Relaxed structures: P6/mmm ScB2(10-11) on P-3m1 PtSe2(0001)

4 cells of ScB2(10-11) on 5 of PtSe2(0001), with [1-210] along [1-100]; the film is strained by +4.6% and +2.8% in the plane and −0.9% along its normal. The learned potential PET-MAD placed the film on the substrate, for up to three pairs of terminations. DFT then relaxed up to 6 Å on each side of the interface, with the rest of the substrate held and the rest of the film rigid, and the same atoms of each slab alone.

The interface (48 B, 15 Pt, 24 Sc and 30 Se atoms), relaxed in r2SCAN+rVV10:
117
Lattice="0 6.461 0 -9.3257 -3.2305 0 0 0 40.32" pbc="T T F"
Se -7.455 -2.155 7.055
Se -9.32 1.076 7.055
Se -5.59 1.076 7.055
Se -1.86 1.076 7.055
Se -3.725 4.306 7.055
Pt -7.455 -0.001 8.36
Pt -3.725 -0.001 8.36
Pt -9.32 3.23 8.36
Pt -5.59 3.229 8.36
Pt -1.86 3.23 8.36
Se -9.323 -1.078 9.646
Se -5.593 -1.078 9.646
Se -7.458 2.153 9.646
Se -3.728 2.153 9.646
Se -1.863 5.383 9.646
Se -7.461 -2.154 12.346
Se -5.595 1.077 12.346
Se -1.865 1.077 12.346
Se -3.73 4.307 12.346
Se 0 4.307 12.346
Pt -7.461 0 13.648
Pt -3.73 0 13.648
Pt 0 0 13.648
Pt -5.595 3.231 13.648
Pt -1.865 3.231 13.648
Se -5.595 -1.077 14.951
Se -7.461 2.154 14.951
Se -3.73 2.154 14.951
Se 0 2.154 14.951
Se -1.865 5.384 14.951
Se -7.441 -2.1 17.314
Se -5.675 1.152 17.532
Se -3.765 4.225 17.453
Se -1.89 0.965 17.551
Se -0.12 4.345 17.588
Pt -7.568 0.013 18.728
Pt -5.68 3.312 18.748
Pt -9.319 -3.211 18.801
Pt -3.771 -0.094 18.766
Pt -1.97 3.118 18.833
Se -5.713 -0.975 20.016
Se -0.076 2.129 20.077
Se -3.72 1.862 20.269
Se -7.421 2.368 20.251
Se -2.213 5.058 20.456
B -3.148 1.483 22.23
B -3.18 4.713 22.247
B -7.721 3.043 22.274
B -7.782 -0.154 22.433
Sc -0.941 -0.106 22.415
Sc -5.677 1.438 22.439
Sc -0.998 3.091 22.437
Sc -5.717 -1.762 22.521
B -8.254 -1.763 22.891
B -3.648 -0.153 22.887
B -8.311 1.433 22.896
B -3.635 3.11 22.909
B -0.148 1.466 24.248
B -4.794 -0.145 24.275
B -4.794 3.086 24.277
B -0.163 4.695 24.262
Sc -2.742 1.478 24.589
Sc -7.388 3.064 24.617
Sc -2.729 4.708 24.622
Sc -7.367 -0.154 24.698
B -5.365 -1.77 24.998
B -0.717 -0.149 24.962
B -5.366 1.469 24.977
B -0.712 3.079 24.97
B -6.516 -1.773 26.413
B -1.857 -0.147 26.399
B -6.512 1.473 26.409
B -1.857 3.076 26.395
Sc -9.14 -1.769 26.74
Sc -4.473 -0.149 26.747
Sc -9.142 1.465 26.742
Sc -4.467 3.078 26.751
B -7.099 -0.152 27.111
B -2.436 1.463 27.111
B -7.099 3.079 27.111
B -2.436 4.694 27.111
B -8.254 -0.153 28.532
B -3.591 1.463 28.532
B -8.254 3.078 28.532
B -3.591 4.693 28.532
Sc -6.194 -1.766 28.89
Sc -1.532 -0.151 28.89
Sc -6.194 1.465 28.89
Sc -1.532 3.08 28.89
B -8.828 -1.767 29.239
B -4.165 -0.152 29.239
B -8.828 1.464 29.239
B -4.165 3.079 29.239
B -5.297 -0.153 30.681
B -0.635 1.463 30.681
B -5.297 3.078 30.681
B -0.635 4.693 30.681
Sc -7.913 -0.152 30.967
Sc -3.25 1.463 30.967
Sc -7.913 3.079 30.967
Sc -3.25 4.694 30.967
B -5.842 -1.768 31.39
B -1.179 -0.153 31.39
B -5.842 1.463 31.39
B -1.179 3.078 31.39
B -7.063 -1.768 32.852
B -2.4 -0.152 32.852
B -7.063 1.463 32.852
B -2.4 3.078 32.852
Sc -4.983 -0.151 33.171
Sc -0.32 1.464 33.171
Sc -4.983 3.079 33.171
Sc -0.32 4.695 33.171
B -7.626 -0.155 33.286
B -2.963 1.46 33.286
B -7.626 3.076 33.286
B -2.963 4.691 33.286

The strained slab of P6/mmm ScB2(10-11) alone (48 B and 24 Sc atoms), relaxed in r2SCAN+rVV10:
72
Lattice="0 6.461 0 -9.3257 -3.2305 0 0 0 24" pbc="T T F"
B -7.712 -0.165 6.534
B -3.049 1.451 6.534
B -7.712 3.066 6.534
B -3.049 4.681 6.534
Sc -5.685 -1.779 6.648
Sc -1.022 -0.164 6.648
Sc -5.685 1.452 6.648
Sc -1.022 3.067 6.648
B -8.275 -1.781 6.987
B -3.612 -0.165 6.987
B -8.275 1.45 6.987
B -3.612 3.065 6.987
B -4.832 -0.165 8.432
B -0.169 1.45 8.432
B -4.832 3.065 8.432
B -0.169 4.681 8.432
Sc -7.405 -0.164 8.84
Sc -2.742 1.451 8.84
Sc -7.405 3.067 8.84
Sc -2.742 4.682 8.84
B -5.376 -1.779 9.144
B -0.713 -0.164 9.144
B -5.376 1.451 9.144
B -0.713 3.067 9.144
B -6.514 -1.779 10.576
B -1.852 -0.164 10.576
B -6.514 1.451 10.576
B -1.852 3.067 10.576
Sc -9.131 -1.78 10.909
Sc -4.468 -0.165 10.909
Sc -9.131 1.45 10.909
Sc -4.468 3.066 10.909
B -7.087 -0.166 11.29
B -2.424 1.449 11.29
B -7.087 3.064 11.29
B -2.424 4.679 11.29
B -8.242 -0.167 12.71
B -3.579 1.448 12.71
B -8.242 3.063 12.71
B -3.579 4.679 12.71
Sc -6.182 -1.78 13.068
Sc -1.52 -0.165 13.068
Sc -6.182 1.45 13.068
Sc -1.52 3.065 13.068
B -8.816 -1.781 13.417
B -4.153 -0.166 13.417
B -8.816 1.449 13.417
B -4.153 3.064 13.417
B -5.285 -0.167 14.86
B -0.623 1.448 14.86
B -5.285 3.063 14.86
B -0.623 4.679 14.86
Sc -7.901 -0.166 15.145
Sc -3.238 1.449 15.145
Sc -7.901 3.064 15.145
Sc -3.238 4.679 15.145
B -5.83 -1.782 15.568
B -1.167 -0.167 15.568
B -5.83 1.448 15.568
B -1.167 3.063 15.568
B -7.051 -1.782 17.03
B -2.388 -0.167 17.03
B -7.051 1.448 17.03
B -2.388 3.064 17.03
Sc -4.971 -0.166 17.35
Sc -0.308 1.45 17.35
Sc -4.971 3.065 17.35
Sc -0.308 4.68 17.35
B -7.614 -0.169 17.465
B -2.951 1.446 17.465
B -7.614 3.061 17.465
B -2.951 4.676 17.465
